Relaxed structures from a DFT study of the reaction N-H* + Hf(OMe)4 → N-Hf(OMe)3* + MeOH (first ligand exchange) on β-Si3N4(0001) with 6.0 NH2 and 6.0 NH per nm²

They can include metastable forms and reference structures, such as a clean host or a free molecule. Learned potentials proposed many of the starting structures, and made any amorphous part.

A slab (C4H57HfN69O4Si45), relaxed in r2SCAN+rVV10 with the first 60 atoms held:
180
Lattice="13.1581 0 0 -6.5791 11.3953 0 0 0 27.5" pbc="T T F"
H 10.907 0.976 6
H 6.859 1.361 6
H 1.971 1.461 6
H 4.328 4.775 6
H 0.28 5.159 6
H 8.55 5.26 6
H -2.251 8.573 6
H 6.859 8.958 6
H 1.971 9.058 6
H 4.546 1.866 6.36
H -0.657 2.727 6.36
H 9.269 3.005 6.359
H -2.033 5.664 6.36
H 5.922 6.525 6.36
H 2.689 6.803 6.359
H 4.546 9.463 6.36
H -0.657 10.323 6.36
H -3.89 10.602 6.359
N 8.772 0 7.197
Si 10.487 0.212 7.197
Si 7.731 1.379 7.197
Si 1.52 2.207 7.197
N -0.203 2.392 7.197
N 4.609 2.426 7.197
N 8.752 2.779 7.197
N 2.193 3.798 7.197
Si 3.908 4.011 7.197
Si 1.152 5.177 7.197
Si 8.099 6.006 7.197
N -1.97 6.225 7.197
N 6.376 6.191 7.197
N 2.173 6.577 7.197
N -4.386 7.597 7.197
Si -2.672 7.809 7.197
Si 7.731 8.975 7.197
Si 1.52 9.804 7.197
N -0.203 9.989 7.197
N 4.609 10.023 7.197
N -4.406 10.375 7.197
N 4.386 0 8.649
N 10.985 1.02 8.649
N 1.97 1.372 8.649
N 6.783 1.406 8.649
Si 5.059 1.591 8.649
Si -1.152 2.42 8.649
Si 9.251 3.586 8.649
N -2.193 3.799 8.649
N 4.406 4.818 8.649
N 0.203 5.205 8.649
N 8.549 5.171 8.649
Si -1.52 5.389 8.649
Si 5.427 6.218 8.649
Si 2.672 7.384 8.649
N 4.386 7.597 8.649
N -2.173 8.617 8.649
N 1.97 8.969 8.649
N 6.782 9.003 8.649
Si 5.059 9.188 8.649
Si -1.152 10.017 8.649
Si -3.908 11.183 8.649
N 8.77 0.001 10.123
Si 10.489 0.206 10.103
Si 7.737 1.393 10.106
Si 1.505 2.207 10.102
N -0.22 2.391 10.096
N 4.619 2.409 10.097
N 8.759 2.794 10.093
N 2.193 3.797 10.13
Si 3.915 3.994 10.101
Si 1.159 5.186 10.101
Si 8.087 6.006 10.101
N -1.96 6.214 10.094
N 6.361 6.189 10.094
N 2.182 6.588 10.091
N -4.386 7.597 10.127
Si -2.666 7.798 10.102
Si 7.74 8.985 10.102
Si 1.507 9.808 10.094
N -0.22 9.985 10.099
N 4.615 10.011 10.1
N -4.399 10.389 10.096
Si 2.673 7.397 11.546
N 1.964 8.975 11.544
N 10.973 1.014 11.553
N 1.952 1.377 11.557
N 6.801 1.418 11.561
Si 5.085 1.585 11.562
Si -1.167 2.409 11.557
Si 9.249 3.603 11.554
N -2.191 3.803 11.646
N 4.41 4.799 11.554
N 0.216 5.22 11.554
N 8.535 5.179 11.554
Si -1.504 5.388 11.556
Si 5.418 6.201 11.553
N -2.178 8.6 11.559
N 6.799 9.003 11.558
Si 5.079 9.182 11.555
Si -1.166 10 11.559
Si -3.911 11.201 11.556
N 4.391 7.594 11.65
N -2.191 11.393 11.658
N -0.161 2.416 12.94
N 4.561 2.451 12.94
N 8.751 2.734 12.928
N 6.424 6.209 12.936
N -2.01 6.256 12.94
N 2.189 6.51 12.929
N -0.155 9.976 12.941
N 4.583 10.072 12.927
N -4.412 10.328 12.94
Si 10.478 0.242 13.03
Si 7.724 1.377 13.045
Si 1.534 2.208 13.021
Si 3.896 4.021 13.017
Si 1.14 5.155 13.018
Si 8.12 5.999 13.023
Si -2.68 7.825 13.029
Si 7.731 8.958 13.017
Si 1.537 9.83 12.987
N 8.773 0.001 13.163
N 2.191 3.797 13.18
N 8.769 7.592 13.184
H 4.139 1.821 13.621
H 9.472 2.727 13.648
H -0.507 3.077 13.634
H -2.408 5.621 13.631
H 2.961 6.42 13.591
H 6.045 6.831 13.644
H -3.654 10.28 13.62
H -0.54 10.524 13.704
H 4.719 9.56 13.788
H 1.624 7.94 14.262
N 2.102 1.381 14.432
N 4.33 4.933 14.423
N 0.15 5.108 14.432
N 8.671 5.173 14.433
N -2.275 8.723 14.445
N 1.957 8.895 14.428
N 10.902 1.109 14.451
N 6.842 1.412 14.498
H 2.971 8.798 14.468
N 6.75 8.937 14.459
H 1.793 0.429 14.568
H 11.874 1.327 14.606
H 6.033 2.003 14.595
H 8.345 4.232 14.604
H 5.316 5.074 14.594
H -0.501 5.872 14.551
H -1.32 8.932 14.702
H 6.373 9.823 14.772
H 6.84 0.609 15.112
H 7.211 8.484 15.237
H 10.459 0.72 15.276
H 2.026 1.919 15.284
H 3.856 4.638 15.266
H 0.684 4.974 15.281
H 8.685 5.722 15.28
H -2.818 8.478 15.261
O -0.045 10.282 16.085
H -1.891 11.191 16.073
O 3.451 10.118 16.454
Hf 1.62 9.365 16.699
C -1.139 10.827 16.784
O 1.482 7.429 16.884
H 5.128 11.202 16.96
C 4.519 10.364 17.326
H 5.751 0.273 17.416
H 5.175 9.487 17.403
H -1.618 10.08 17.429
H 2.003 5.554 17.537
H 0.284 5.965 17.696
C 1.302 6.367 17.768
H 4.173 10.616 18.337
O 1.442 9.849 18.557
H 1.473 6.671 18.808
C 1.265 10.31 19.857
H 0.256 10.716 19.993
H 1.983 11.104 20.091
H 1.406 9.5 20.581

A slab (C4H57HfN69O4Si45), relaxed in r2SCAN+rVV10 with the first 60 atoms held:
180
Lattice="13.1581 0 0 -6.5791 11.3953 0 0 0 27.5" pbc="T T F"
H 10.907 0.976 6
H 6.859 1.361 6
H 1.971 1.461 6
H 4.328 4.775 6
H 0.28 5.159 6
H 8.55 5.26 6
H -2.251 8.573 6
H 6.859 8.958 6
H 1.971 9.058 6
H 4.546 1.866 6.36
H -0.657 2.727 6.36
H 9.269 3.005 6.359
H -2.033 5.664 6.36
H 5.922 6.525 6.36
H 2.689 6.803 6.359
H 4.546 9.463 6.36
H -0.657 10.323 6.36
H -3.89 10.602 6.359
N 8.772 0 7.197
Si 10.487 0.212 7.197
Si 7.731 1.379 7.197
Si 1.52 2.207 7.197
N -0.203 2.392 7.197
N 4.609 2.426 7.197
N 8.752 2.779 7.197
N 2.193 3.798 7.197
Si 3.908 4.011 7.197
Si 1.152 5.177 7.197
Si 8.099 6.006 7.197
N -1.97 6.225 7.197
N 6.376 6.191 7.197
N 2.173 6.577 7.197
N -4.386 7.597 7.197
Si -2.672 7.809 7.197
Si 7.731 8.975 7.197
Si 1.52 9.804 7.197
N -0.203 9.989 7.197
N 4.609 10.023 7.197
N -4.406 10.375 7.197
N 4.386 0 8.649
N 10.985 1.02 8.649
N 1.97 1.372 8.649
N 6.783 1.406 8.649
Si 5.059 1.591 8.649
Si -1.152 2.42 8.649
Si 9.251 3.586 8.649
N -2.193 3.799 8.649
N 4.406 4.818 8.649
N 0.203 5.205 8.649
N 8.549 5.171 8.649
Si -1.52 5.389 8.649
Si 5.427 6.218 8.649
Si 2.672 7.384 8.649
N 4.386 7.597 8.649
N -2.173 8.617 8.649
N 1.97 8.969 8.649
N 6.782 9.003 8.649
Si 5.059 9.188 8.649
Si -1.152 10.017 8.649
Si -3.908 11.183 8.649
N 8.773 0 10.126
Si 10.493 0.201 10.103
Si 7.738 1.389 10.101
Si 1.509 2.208 10.104
N -0.219 2.393 10.102
N 4.619 2.413 10.092
N 8.759 2.792 10.094
N 2.195 3.799 10.131
Si 3.918 3.998 10.106
Si 1.162 5.185 10.091
Si 8.082 6.007 10.101
N -1.963 6.212 10.091
N 6.357 6.188 10.097
N 2.178 6.591 10.097
N -4.387 7.597 10.131
Si -2.667 7.799 10.101
Si 7.738 8.989 10.102
Si 1.507 9.806 10.103
N -0.217 9.987 10.094
N 4.618 10.01 10.095
N -4.4 10.391 10.095
N 0.21 5.199 11.54
Si -1.512 5.382 11.547
N 10.982 1.004 11.559
N 1.966 1.387 11.557
N 6.795 1.415 11.554
Si 5.074 1.586 11.554
Si -1.165 2.405 11.563
Si 9.241 3.599 11.555
N 4.406 4.796 11.563
N 8.532 5.175 11.554
Si 5.411 6.2 11.561
Si 2.666 7.406 11.556
N -2.165 8.599 11.554
N 1.957 8.979 11.558
N 6.796 9.014 11.555
Si 5.077 9.182 11.555
Si -1.16 10.005 11.556
Si -3.91 11.203 11.556
N -2.191 11.392 11.647
N 10.961 3.796 11.656
N 4.384 7.595 11.654
N -0.145 2.407 12.936
N 4.563 2.451 12.928
N 8.746 2.723 12.937
N -2.028 6.248 12.927
N 6.429 6.232 12.934
N 2.138 6.537 12.931
N -0.157 10.006 12.941
N 4.571 10.049 12.937
N -4.406 10.321 12.932
Si 10.473 0.219 13.02
Si 7.717 1.359 13.021
Si 1.55 2.193 13.039
Si 1.162 5.152 12.976
Si 8.12 6.011 13.016
Si -2.679 7.829 13.018
Si 7.725 8.961 13.018
Si 1.538 9.798 13.032
Si 3.915 4.024 13.051
N 2.191 3.799 13.212
N -4.382 7.599 13.185
N 2.189 11.394 13.181
H 4.192 1.823 13.639
H 9.495 2.702 13.626
H -2.483 5.63 13.599
H 6.099 6.923 13.607
H 4.161 9.416 13.622
H -3.666 10.305 13.631
H -0.502 10.676 13.627
H 2.775 6.618 13.717
H -0.613 2.657 13.8
N 10.909 1.093 14.445
N 6.718 1.301 14.429
N 2.092 1.362 14.437
H -0.644 4.663 14.403
N 8.69 5.173 14.421
N 0.17 5.271 14.449
N -2.229 8.712 14.431
N 6.725 8.89 14.429
N 2.109 8.997 14.448
N 4.426 4.785 14.482
H 5.34 5.206 14.516
H -0.212 6.216 14.481
H 1.756 0.422 14.585
H 6.078 2.067 14.589
H 8.343 4.234 14.561
H -1.255 8.937 14.571
H 6.065 9.642 14.566
H 1.829 8.066 14.728
H 11.868 1.154 14.753
H 3.749 5.233 15.086
H 10.305 0.926 15.237
H 7.195 1.038 15.28
H 2.099 1.903 15.294
H 8.621 5.714 15.274
H -2.67 8.406 15.286
H 7.227 8.683 15.282
H 2.209 9.597 15.254
O 2.214 6.229 15.97
O -0.413 3.259 16.196
H 3.925 7.338 16.298
H 4.115 2.046 16.425
H 10.687 3.217 16.388
Hf 1.111 4.561 16.446
O 2.56 3.335 16.79
C -1.558 2.973 16.948
C 3.102 6.868 16.854
C 3.825 2.842 17.121
H 4.582 3.63 17.058
H 11.558 1.905 17.204
H 2.593 7.658 17.422
H 3.548 6.174 17.583
H -1.573 3.54 17.889
H 3.816 2.43 18.135
O 0.474 5.267 18.105
C 0.433 5.825 19.381
H 0.816 6.851 19.372
H -0.597 5.848 19.752
H 1.036 5.239 20.083

A slab (C4H57HfN69O4Si45), relaxed in r2SCAN+rVV10 with the first 60 atoms held:
180
Lattice="13.1581 0 0 -6.5791 11.3953 0 0 0 27.5" pbc="T T F"
H 10.907 0.976 6
H 6.859 1.361 6
H 1.971 1.461 6
H 4.328 4.775 6
H 0.28 5.159 6
H 8.55 5.26 6
H -2.251 8.573 6
H 6.859 8.958 6
H 1.971 9.058 6
H 4.546 1.866 6.36
H -0.657 2.727 6.36
H 9.269 3.005 6.359
H -2.033 5.664 6.36
H 5.922 6.525 6.36
H 2.689 6.803 6.359
H 4.546 9.463 6.36
H -0.657 10.323 6.36
H -3.89 10.602 6.359
N 8.772 0 7.197
Si 10.487 0.212 7.197
Si 7.731 1.379 7.197
Si 1.52 2.207 7.197
N -0.203 2.392 7.197
N 4.609 2.426 7.197
N 8.752 2.779 7.197
N 2.193 3.798 7.197
Si 3.908 4.011 7.197
Si 1.152 5.177 7.197
Si 8.099 6.006 7.197
N -1.97 6.225 7.197
N 6.376 6.191 7.197
N 2.173 6.577 7.197
N -4.386 7.597 7.197
Si -2.672 7.809 7.197
Si 7.731 8.975 7.197
Si 1.52 9.804 7.197
N -0.203 9.989 7.197
N 4.609 10.023 7.197
N -4.406 10.375 7.197
N 4.386 0 8.649
N 10.985 1.02 8.649
N 1.97 1.372 8.649
N 6.783 1.406 8.649
Si 5.059 1.591 8.649
Si -1.152 2.42 8.649
Si 9.251 3.586 8.649
N -2.193 3.799 8.649
N 4.406 4.818 8.649
N 0.203 5.205 8.649
N 8.549 5.171 8.649
Si -1.52 5.389 8.649
Si 5.427 6.218 8.649
Si 2.672 7.384 8.649
N 4.386 7.597 8.649
N -2.173 8.617 8.649
N 1.97 8.969 8.649
N 6.782 9.003 8.649
Si 5.059 9.188 8.649
Si -1.152 10.017 8.649
Si -3.908 11.183 8.649
N 8.77 0.001 10.122
Si 10.489 0.206 10.103
Si 7.737 1.393 10.106
Si 1.505 2.207 10.102
N -0.22 2.391 10.096
N 4.619 2.409 10.098
N 8.759 2.794 10.093
N 2.193 3.797 10.13
Si 3.915 3.994 10.101
Si 1.159 5.186 10.101
Si 8.087 6.006 10.101
N -1.96 6.214 10.094
N 6.361 6.189 10.094
N 2.182 6.588 10.091
N -4.386 7.597 10.127
Si -2.666 7.798 10.102
Si 7.74 8.985 10.102
Si 1.507 9.808 10.094
N -0.22 9.985 10.099
N 4.615 10.011 10.1
N -4.399 10.389 10.096
Si 2.673 7.397 11.546
N 1.964 8.975 11.543
N 10.973 1.014 11.553
N 1.952 1.377 11.557
N 6.801 1.418 11.561
Si 5.085 1.585 11.562
Si -1.167 2.409 11.557
Si 9.249 3.603 11.554
N -2.191 3.803 11.646
N 4.41 4.799 11.554
N 0.216 5.219 11.554
N 8.535 5.178 11.554
Si -1.504 5.388 11.555
Si 5.418 6.201 11.553
N -2.178 8.6 11.559
N 6.799 9.003 11.559
Si 5.079 9.182 11.555
Si -1.166 10 11.56
Si -3.911 11.201 11.556
N 4.391 7.594 11.65
N -2.19 11.393 11.659
N -0.161 2.416 12.94
N 4.561 2.452 12.94
N 8.75 2.734 12.929
N 6.424 6.209 12.936
N -2.01 6.256 12.939
N 2.188 6.51 12.929
N -0.155 9.976 12.942
N 4.584 10.072 12.927
N -4.412 10.328 12.94
Si 10.479 0.242 13.029
Si 7.724 1.377 13.045
Si 1.534 2.208 13.021
Si 3.896 4.021 13.017
Si 1.14 5.155 13.017
Si 8.12 5.999 13.023
Si -2.68 7.825 13.028
Si 7.731 8.958 13.017
Si 1.538 9.83 12.986
N 8.773 0.001 13.163
N 2.191 3.797 13.179
N 8.769 7.592 13.184
H 4.142 1.822 13.622
H 9.47 2.728 13.649
H -0.507 3.078 13.634
H -2.403 5.621 13.632
H 2.961 6.419 13.591
H 6.045 6.83 13.645
H -3.655 10.282 13.621
H -0.538 10.532 13.7
H 4.728 9.563 13.789
H 1.632 7.939 14.263
N 2.102 1.382 14.432
N 4.329 4.934 14.423
N 0.151 5.108 14.433
N 8.67 5.173 14.433
N -2.275 8.724 14.443
N 1.963 8.896 14.426
N 10.902 1.108 14.451
N 6.837 1.407 14.495
H 2.978 8.801 14.459
N 6.751 8.937 14.46
H 1.792 0.43 14.568
H 11.874 1.327 14.605
H 6.034 2.003 14.6
H 8.344 4.233 14.607
H 5.314 5.074 14.597
H -0.496 5.875 14.553
H -1.319 8.931 14.697
H 6.381 9.823 14.778
H 6.85 0.615 15.124
H 7.211 8.477 15.235
H 10.461 0.717 15.276
H 2.022 1.92 15.284
H 3.851 4.644 15.266
H 0.691 4.98 15.28
H 8.689 5.723 15.28
H -2.817 8.479 15.26
O -0.035 10.293 16.108
H -1.836 11.29 16.095
O 3.447 10.131 16.46
Hf 1.624 9.356 16.696
C -1.15 10.803 16.799
O 1.484 7.412 16.851
H 5.098 11.244 16.991
H -1.705 10.005 17.308
C 4.513 10.379 17.334
H 5.193 9.518 17.381
H 5.731 0.143 17.555
H 0.358 5.874 17.626
H 2.118 5.657 17.713
C 1.31 6.395 17.79
H 4.166 10.592 18.353
O 1.463 9.776 18.572
H 1.307 6.786 18.816
C 1.366 10.16 19.904
H 1.696 11.196 20.039
H 0.331 10.085 20.257
H 1.987 9.52 20.541

A slab (C4H57HfN69O4Si45), relaxed in r2SCAN+rVV10 with the first 60 atoms held:
180
Lattice="13.1581 0 0 -6.5791 11.3953 0 0 0 27.5" pbc="T T F"
H 10.907 0.976 6
H 6.859 1.361 6
H 1.971 1.461 6
H 4.328 4.775 6
H 0.28 5.159 6
H 8.55 5.26 6
H -2.251 8.573 6
H 6.859 8.958 6
H 1.971 9.058 6
H 4.546 1.866 6.36
H -0.657 2.727 6.36
H 9.268 3.005 6.359
H -2.033 5.664 6.36
H 5.922 6.525 6.36
H 2.69 6.803 6.359
H 4.546 9.463 6.36
H -0.657 10.323 6.36
H -3.89 10.602 6.359
N 8.772 0 7.197
Si 10.487 0.212 7.197
Si 7.731 1.378 7.197
Si 1.52 2.207 7.197
N -0.203 2.392 7.197
N 4.609 2.426 7.197
N 8.752 2.779 7.197
N 2.193 3.798 7.197
Si 3.908 4.011 7.197
Si 1.152 5.177 7.197
Si 8.099 6.006 7.197
N -1.97 6.225 7.197
N 6.376 6.19 7.197
N 2.173 6.577 7.197
N -4.386 7.597 7.197
Si -2.672 7.809 7.197
Si 7.731 8.975 7.197
Si 1.52 9.804 7.197
N -0.203 9.989 7.197
N 4.609 10.023 7.197
N -4.406 10.375 7.197
N 4.386 0 8.649
N 10.985 1.02 8.649
N 1.97 1.372 8.649
N 6.782 1.406 8.649
Si 5.059 1.591 8.649
Si -1.152 2.42 8.649
Si 9.251 3.586 8.649
N -2.193 3.798 8.649
N 4.406 4.818 8.649
N 0.203 5.205 8.649
N 8.549 5.171 8.649
Si -1.52 5.39 8.649
Si 5.427 6.218 8.649
Si 2.672 7.384 8.649
N 4.386 7.597 8.649
N -2.173 8.617 8.649
N 1.97 8.969 8.649
N 6.782 9.003 8.649
Si 5.059 9.188 8.649
Si -1.152 10.017 8.649
Si -3.908 11.183 8.649
N 8.774 0.001 10.132
Si 10.497 0.199 10.107
Si 7.741 1.387 10.091
Si 1.502 2.208 10.101
N -0.223 2.389 10.096
N 4.616 2.413 10.092
N 8.756 2.793 10.098
N 2.192 3.798 10.13
Si 3.912 4 10.102
Si 1.159 5.19 10.102
Si 8.086 6.008 10.103
N -1.961 6.212 10.095
N 6.362 6.189 10.094
N 2.179 6.593 10.095
N -4.385 7.598 10.128
Si -2.665 7.798 10.104
Si 7.737 8.986 10.102
Si 1.509 9.805 10.104
N -0.219 9.991 10.103
N 4.619 10.009 10.093
N -4.399 10.388 10.094
N 6.79 1.401 11.541
Si 5.066 1.584 11.548
N 10.984 0.997 11.564
N 1.951 1.376 11.554
Si -1.17 2.402 11.559
Si 9.245 3.609 11.555
N 4.416 4.799 11.555
N 0.217 5.215 11.555
N 8.536 5.182 11.559
Si -1.501 5.382 11.554
Si 5.418 6.206 11.556
Si 2.668 7.405 11.557
N 4.388 7.594 11.646
N -2.175 8.599 11.562
N 1.965 8.985 11.557
N 6.795 9.012 11.555
Si 5.074 9.181 11.554
Si -1.165 10.002 11.563
Si -3.918 11.197 11.555
N 10.963 3.797 11.651
N -2.198 11.392 11.657
N -0.152 2.436 12.931
N 4.549 2.447 12.929
N 8.719 2.739 12.93
N -2.007 6.248 12.937
N 6.423 6.212 12.939
N 2.173 6.521 12.931
N -0.145 10.006 12.936
N 4.564 10.045 12.929
N -4.411 10.32 12.937
Si 7.744 1.355 12.975
Si 1.538 2.214 13.014
Si 3.9 4.03 13.019
Si 1.146 5.161 13.019
Si 8.117 6.001 13.032
Si -2.682 7.812 13.022
Si 7.718 8.955 13.021
Si 1.55 9.789 13.041
Si 10.497 0.223 13.053
N 8.772 0.002 13.219
N 2.198 3.8 13.185
N 8.771 7.596 13.181
H 4.085 1.83 13.596
H -0.484 3.123 13.608
H -2.415 5.614 13.623
H 2.913 6.505 13.63
H 6.077 6.881 13.626
H 4.193 9.417 13.641
H -3.666 10.304 13.63
H 9.339 2.838 13.728
H -0.625 10.22 13.801
H 5.92 0.898 14.36
N 2.098 1.375 14.42
N 4.353 4.913 14.431
N 0.147 5.088 14.429
N 8.684 5.201 14.45
N 6.722 8.894 14.43
N 2.087 8.953 14.434
N 11.02 0.968 14.49
H 11.942 1.375 14.505
N 6.753 1.472 14.451
H 6.396 2.425 14.505
N -2.238 8.675 14.454
H 1.748 0.438 14.564
H 5.327 5.14 14.567
H -0.514 5.837 14.573
H 1.758 8.013 14.585
H 6.072 9.65 14.593
H 8.398 4.274 14.736
H -1.282 8.693 14.779
H 10.356 1.475 15.063
H -2.857 8.518 15.236
H 2.043 1.916 15.273
H 3.917 4.605 15.288
H 0.638 4.862 15.282
H 8.784 5.803 15.254
H 7.197 8.625 15.281
H 2.139 9.491 15.293
H -2.24 11.371 15.413
O 8.833 2.418 15.951
H 10.308 3.807 16.34
O -0.421 10.908 16.318
Hf 7.75 0.74 16.414
H 4.557 10.645 16.415
C -1.78 11.222 16.403
O 2.55 10.838 16.781
C 9.7 3.055 16.861
H -2.339 10.409 16.886
H 4.623 0.743 16.989
H 3.756 9.208 17.099
C 3.796 10.302 17.123
H 10.391 2.346 17.341
H 9.134 3.553 17.657
O 7.171 1.544 18.08
H 4.084 10.612 18.134
H 6.071 0.116 19.109
C 6.548 1.094 19.253
H 5.781 1.809 19.568
H 7.278 1.003 20.064

A slab (H45N69Si45), relaxed in r2SCAN+rVV10 with the first 60 atoms held:
159
Lattice="13.1581 0 0 -6.5791 11.3953 0 0 0 27.5" pbc="T T F"
H 10.907 0.976 6
H 6.859 1.361 6
H 1.971 1.461 6
H 4.328 4.775 6
H 0.28 5.159 6
H 8.55 5.26 6
H -2.251 8.573 6
H 6.859 8.958 6
H 1.971 9.058 6
H 4.546 1.866 6.36
H -0.657 2.727 6.36
H 9.268 3.005 6.359
H -2.033 5.664 6.36
H 5.922 6.525 6.36
H 2.69 6.803 6.359
H 4.546 9.463 6.36
H -0.657 10.323 6.36
H -3.89 10.602 6.359
N 8.772 0 7.197
Si 10.487 0.212 7.197
Si 7.731 1.378 7.197
Si 1.52 2.207 7.197
N -0.203 2.392 7.197
N 4.609 2.426 7.197
N 8.752 2.779 7.197
N 2.193 3.798 7.197
Si 3.908 4.011 7.197
Si 1.152 5.177 7.197
Si 8.099 6.006 7.197
N -1.97 6.225 7.197
N 6.376 6.19 7.197
N 2.173 6.577 7.197
N -4.386 7.597 7.197
Si -2.672 7.809 7.197
Si 7.731 8.975 7.197
Si 1.52 9.804 7.197
N -0.203 9.989 7.197
N 4.609 10.023 7.197
N -4.406 10.375 7.197
N 4.386 0 8.649
N 10.985 1.02 8.649
N 1.97 1.372 8.649
N 6.782 1.406 8.649
Si 5.059 1.591 8.649
Si -1.152 2.42 8.649
Si 9.251 3.586 8.649
N -2.193 3.798 8.649
N 4.406 4.818 8.649
N 0.203 5.205 8.649
N 8.549 5.171 8.649
Si -1.52 5.39 8.649
Si 5.427 6.218 8.649
Si 2.672 7.384 8.649
N 4.386 7.597 8.649
N -2.173 8.617 8.649
N 1.97 8.969 8.649
N 6.782 9.003 8.649
Si 5.059 9.188 8.649
Si -1.152 10.017 8.649
Si -3.908 11.183 8.649
N 8.772 0 10.131
Si 10.493 0.2 10.102
Si 7.738 1.39 10.102
Si 1.506 2.208 10.102
N -0.219 2.392 10.095
N 4.617 2.413 10.095
N 8.759 2.792 10.095
N 2.193 3.798 10.131
Si 3.914 3.999 10.102
Si 1.159 5.189 10.102
Si 8.085 6.006 10.102
N -1.962 6.212 10.095
N 6.36 6.19 10.095
N 2.181 6.59 10.095
N -4.386 7.597 10.131
Si -2.665 7.797 10.102
Si 7.738 8.987 10.102
Si 1.506 9.805 10.102
N -0.219 9.988 10.095
N 4.617 10.01 10.095
N -4.399 10.389 10.095
N 4.386 0 11.649
N 10.99 1.003 11.556
N 1.952 1.377 11.556
N 6.795 1.42 11.556
Si 5.075 1.587 11.557
Si -1.163 2.408 11.557
Si 9.246 3.602 11.556
N -2.193 3.798 11.649
N 4.411 4.801 11.557
N 0.216 5.218 11.557
N 8.531 5.175 11.556
Si -1.504 5.385 11.557
Si 5.416 6.207 11.556
Si 2.667 7.4 11.557
N 4.386 7.597 11.649
N -2.168 8.6 11.557
N 1.952 8.973 11.556
N 6.795 9.016 11.556
Si 5.075 9.184 11.557
Si -1.163 10.005 11.556
Si -3.912 11.199 11.556
N -0.158 2.419 12.938
N 4.562 2.453 12.938
N 8.753 2.725 12.938
N 6.421 6.219 12.938
N -2.018 6.251 12.938
N 2.174 6.523 12.938
N -0.157 10.016 12.938
N 4.562 10.05 12.938
N -4.405 10.322 12.938
Si 10.476 0.227 13.019
Si 7.723 1.363 13.019
Si 1.537 2.209 13.019
Si 3.897 4.025 13.019
Si 1.144 5.161 13.019
Si 8.116 6.008 13.019
Si -2.682 7.824 13.019
Si 7.723 8.96 13.019
Si 1.537 9.806 13.019
N 8.772 0 13.184
N 2.193 3.799 13.184
N -4.386 7.597 13.184
H 4.146 1.82 13.621
H 9.511 2.679 13.619
H -0.497 3.097 13.621
H -2.436 5.618 13.62
H 2.93 6.479 13.621
H 6.082 6.896 13.62
H 4.147 9.417 13.621
H -3.649 10.277 13.621
H -0.497 10.694 13.62
N 10.915 1.13 14.427
N 6.722 1.293 14.427
N 2.098 1.377 14.427
N 4.337 4.927 14.427
N 0.143 5.091 14.427
N 8.677 5.175 14.427
N -2.242 8.726 14.427
N 6.723 8.89 14.428
N 2.098 8.974 14.427
H 1.785 0.426 14.561
H 11.894 1.334 14.565
H 6.056 2.039 14.562
H 8.366 4.223 14.557
H 5.317 5.132 14.561
H -0.526 5.836 14.558
H 1.785 8.024 14.563
H -1.261 8.93 14.56
H 6.057 9.637 14.563
H 10.477 0.813 15.28
H 7.217 1.077 15.281
H 2.034 1.913 15.282
H 3.906 4.604 15.282
H 0.638 4.883 15.282
H 8.608 5.708 15.282
H -2.671 8.401 15.282
H 7.219 8.677 15.281
H 2.038 9.511 15.281
